Relaxed structures from a DFT study of Mo(cyclo[CCHCHCHCHCH]) adsorbed on Si-terminated tetragonal MoSi2(112)

They can include metastable forms and reference structures, such as a clean host or a free molecule. Learned potentials proposed many of the starting structures, and made any amorphous part.

A slab (C6H5Mo25Si60), relaxed in rev-vdW-DF2 with the first 48 atoms held:
96
Lattice="12.8556 0 0 -3.222 9.6417 0 0 0 25" pbc="T T F"
Si 3.178 3.18 6
Si 9.606 3.18 6
Si -0.039 6.394 6
Si 6.389 6.394 6
Si 3.172 9.608 6
Si 9.6 9.608 6
Si 5.609 2.397 6.673
Si 12.036 2.397 6.673
Si 2.392 5.611 6.673
Si 8.82 5.611 6.673
Si -0.825 8.825 6.673
Si 5.603 8.825 6.673
Mo 1.581 1.583 7.321
Mo 8.009 1.583 7.321
Mo 4.793 4.797 7.321
Mo 11.22 4.797 7.321
Mo 1.576 8.011 7.321
Mo 8.004 8.011 7.321
Si 3.982 0.769 7.968
Si 10.41 0.769 7.968
Si 0.765 3.983 7.968
Si 7.193 3.983 7.968
Si 3.977 7.197 7.968
Si 10.404 7.197 7.968
Si 3.196 3.199 8.641
Si 9.624 3.199 8.641
Si -0.02 6.413 8.641
Si 6.407 6.413 8.641
Si 3.191 9.627 8.641
Si 9.619 9.627 8.641
Mo 5.597 2.385 9.289
Mo 12.024 2.385 9.289
Mo 2.38 5.599 9.289
Mo 8.808 5.599 9.289
Mo -0.836 8.813 9.289
Mo 5.591 8.813 9.289
Si 1.57 1.571 9.937
Si 7.997 1.571 9.937
Si 4.781 4.785 9.937
Si 11.209 4.785 9.937
Si 1.564 7.999 9.937
Si 7.992 7.999 9.937
Si 4 0.787 10.609
Si 10.428 0.787 10.609
Si 0.784 4.001 10.609
Si 7.212 4.001 10.609
Si 3.995 7.215 10.609
Si 10.423 7.215 10.609
Mo 3.181 9.615 11.234
Mo 3.195 3.195 11.277
Mo 9.617 3.186 11.298
Mo -0.034 6.404 11.259
Mo 6.397 6.421 11.277
Mo 9.62 9.614 11.257
Si 2.399 5.607 11.848
Si -0.822 8.827 11.843
Si 5.604 8.826 11.846
Si 5.614 2.39 11.869
Si 12.036 2.387 11.851
Si 8.792 5.62 11.851
Si 8.007 1.575 12.582
Si 1.577 1.578 12.741
Si 11.237 4.797 12.682
Si 1.558 8.003 12.712
Si 8.006 8.015 12.746
Si 4.8 4.794 12.765
Mo 4.017 0.795 13.171
Mo 10.459 0.807 13.176
Mo 0.797 4.028 13.172
Mo 7.22 3.986 13.178
Mo -2.408 7.242 13.174
Mo 4 7.235 13.162
Si 3.158 9.623 13.809
Si 3.16 3.207 13.865
Si -0.051 6.404 13.858
Si 6.425 6.39 13.873
Si 9.616 9.622 13.854
Si 9.615 3.123 13.999
Si -0.721 2.424 14.328
Si 9.05 5.509 14.287
Si 2.358 5.778 14.329
Si -0.755 8.887 14.328
Si 5.625 8.861 14.322
Si 5.524 2.494 14.492
Mo 7.977 1.533 15.137
C 6.194 2.219 16.256
H 7.141 4.196 16.341
H 5.605 0.116 16.495
C 7.252 3.143 16.607
C 6.395 0.852 16.675
C 8.492 2.704 17.127
C 7.645 0.406 17.165
C 8.733 1.319 17.323
H 9.29 3.428 17.302
H 4.567 8.987 17.381
H 9.707 0.967 17.66

A slab (C6H5Mo25Si60), relaxed in rev-vdW-DF2 with the first 48 atoms held:
96
Lattice="12.8556 0 0 -3.222 9.6417 0 0 0 25" pbc="T T F"
Si 3.178 3.18 6
Si 9.606 3.18 6
Si -0.039 6.394 6
Si 6.389 6.394 6
Si 3.172 9.608 6
Si 9.6 9.608 6
Si 5.609 2.397 6.673
Si 12.036 2.397 6.673
Si 2.392 5.611 6.673
Si 8.82 5.611 6.673
Si -0.825 8.825 6.673
Si 5.603 8.825 6.673
Mo 1.581 1.583 7.321
Mo 8.009 1.583 7.321
Mo 4.793 4.797 7.321
Mo 11.22 4.797 7.321
Mo 1.576 8.011 7.321
Mo 8.004 8.011 7.321
Si 3.982 0.769 7.968
Si 10.41 0.769 7.968
Si 0.765 3.983 7.968
Si 7.193 3.983 7.968
Si 3.977 7.197 7.968
Si 10.404 7.197 7.968
Si 3.196 3.199 8.641
Si 9.624 3.199 8.641
Si -0.02 6.413 8.641
Si 6.407 6.413 8.641
Si 3.191 9.627 8.641
Si 9.619 9.627 8.641
Mo 5.597 2.385 9.289
Mo 12.024 2.385 9.289
Mo 2.38 5.599 9.289
Mo 8.808 5.599 9.289
Mo -0.836 8.813 9.289
Mo 5.591 8.813 9.289
Si 1.57 1.571 9.937
Si 7.997 1.571 9.937
Si 4.781 4.785 9.937
Si 11.209 4.785 9.937
Si 1.564 7.999 9.937
Si 7.992 7.999 9.937
Si 4 0.787 10.609
Si 10.428 0.787 10.609
Si 0.784 4.001 10.609
Si 7.212 4.001 10.609
Si 3.995 7.215 10.609
Si 10.423 7.215 10.609
Mo 3.179 3.196 11.227
Mo 9.622 3.186 11.283
Mo -0.032 6.411 11.281
Mo 6.397 6.405 11.258
Mo 3.198 9.618 11.27
Mo 9.609 9.622 11.269
Si 2.4 5.601 11.842
Si -0.835 8.82 11.816
Si 5.611 8.83 11.849
Si 5.613 2.402 11.891
Si 12.029 2.406 11.873
Si 8.812 5.592 11.86
Si 1.58 1.579 12.585
Si 4.821 4.824 12.702
Si 1.582 8.028 12.699
Si 7.978 7.992 12.717
Si 8.008 1.598 12.779
Si 11.213 4.784 12.762
Mo 3.995 0.797 13.093
Mo 10.481 0.795 13.199
Mo 0.812 4.006 13.189
Mo 7.204 4.01 13.213
Mo 4.013 7.24 13.173
Mo 10.425 7.229 13.17
Si 3.184 3.235 13.751
Si 6.36 0.044 13.879
Si 9.622 3.197 13.888
Si -0.057 6.417 13.873
Si 6.375 6.41 13.872
Si 9.614 9.562 13.916
Si 8.794 5.72 14.337
Si 2.314 5.826 14.31
Si -0.806 8.894 14.259
Si 5.601 8.938 14.32
Si -0.601 2.3 14.406
Si 5.334 2.52 14.601
Mo 1.908 1.594 15.208
C 4.038 2.12 16.169
H 3.325 4.18 16.312
H 1.122 9.609 16.293
C 3.096 3.134 16.539
C 3.678 0.794 16.554
C 2.448 0.486 17.218
C 1.844 2.843 17.155
H 1.147 3.659 17.351
C 1.508 1.505 17.5
H -0.991 9.091 17.48
H 0.556 1.269 17.974
